Relaxed crystal structures

RuTe2 (Pnnm), relaxed in PBE:
{"group": "Pnnm", "cell": {"a": 5.348, "b": 6.467, "c": 4.068}, "sites": [["Ru", "2a", 0, 0, 0], ["Te", "4g", 0.2216, 0.3664, 0]]}

RuAl6 (Cmcm), relaxed in PBE:
{"group": "Cmcm", "cell": {"a": 7.496, "b": 6.56, "c": 9.045}, "sites": [["Ru", "4c", 0, 0.4646, 0.25], ["Al", "8e", 0.3192, 0, 0], ["Al", "8f", 0, 0.1415, 0.0994], ["Al", "8g", 0.3199, 0.2991, 0.25]]}

LiRuSn4 (I4/mcm), relaxed in PBE:
{"group": "I4/mcm", "cell": {"a": 6.716, "c": 11.277}, "sites": [["Ru", "4a", 0, 0, 0.25], ["Li", "4c", 0, 0, 0], ["Sn", "16l", 0.1597, 0.6597, 0.1378]]}

Ce2RuZn4 (P4/nmm), relaxed in PBE:
{"group": "P4/nmm", "origin": 2, "cell": {"a": 7.19, "c": 5.193}, "sites": [["Ru", "2a", 0.75, 0.25, 0], ["Ce", "2b", 0.75, 0.25, 0.5], ["Ce", "2c", 0.25, 0.25, 0.7198], ["Zn", "8j", 0.0655, 0.0655, 0.2085]]}

ScRuZn6 (Fm-3m), relaxed in PBE:
{"group": "Fm-3m", "cell": {"a": 7.853}, "sites": [["Ru", "4a", 0, 0, 0], ["Sc", "4b", 0.5, 0.5, 0.5], ["Zn", "24d", 0, 0.25, 0.25]]}

Ti4Re3Ru (Im-3m), relaxed in PBE:
{"group": "Im-3m", "cell": {"a": 6.218}, "sites": [["Ru", "2a", 0, 0, 0], ["Re", "6b", 0, 0.5, 0.5], ["Ti", "8c", 0.25, 0.25, 0.25]]}

La3Ru (Pnma), relaxed in PBE:
{"group": "Pnma", "cell": {"a": 7.393, "b": 10.161, "c": 6.591}, "sites": [["Ru", "4c", 0.881, 0.25, 0.4457], ["La", "4c", 0.0524, 0.25, 0.846], ["La", "8d", 0.1685, 0.0707, 0.3266]]}

Ce2RuAl3 (R-3m), relaxed in PBE:
{"group": "R-3m", "cell": {"a": 5.493, "c": 13.464}, "sites": [["Ru", "3a", 0, 0, 0], ["Ce", "6c", 0, 0, 0.3733], ["Al", "9d", 0.5, 0, 0.5]]}

Ca2RuAl3 (R-3m), no spin, relaxed in PBE:
{"group": "R-3m", "cell": {"a": 5.583, "c": 13.23}, "sites": [["Ru", "3a", 0, 0, 0], ["Ca", "6c", 0, 0, 0.3724], ["Al", "9d", 0.5, 0, 0.5]]}

Nd2RuAl3 (R-3m), relaxed in PBE:
{"group": "R-3m", "cell": {"a": 5.626, "c": 13.406}, "sites": [["Ru", "3a", 0, 0, 0], ["Nd", "6c", 0, 0, 0.3744], ["Al", "9d", 0.5, 0, 0.5]]}

Tb2RuAl3 (R-3m), relaxed in PBE:
{"group": "R-3m", "cell": {"a": 5.507, "c": 13.276}, "sites": [["Ru", "3a", 0, 0, 0], ["Tb", "6c", 0, 0, 0.3733], ["Al", "9d", 0.5, 0, 0.5]]}

Sm2RuAl3 (R-3m), relaxed in PBE:
{"group": "R-3m", "cell": {"a": 5.571, "c": 13.351}, "sites": [["Ru", "3a", 0, 0, 0], ["Sm", "6c", 0, 0, 0.3738], ["Al", "9d", 0.5, 0, 0.5]]}

Sm2RuAl3 (P63/mmc), no spin, relaxed in PBE:
{"group": "P6_3/mmc", "cell": {"a": 5.601, "c": 8.863}, "sites": [["Ru", "2a", 0, 0, 0], ["Sm", "4f", "1/3", "2/3", 0.0522], ["Al", "6h", 0.8395, 0.679, 0.25]]}
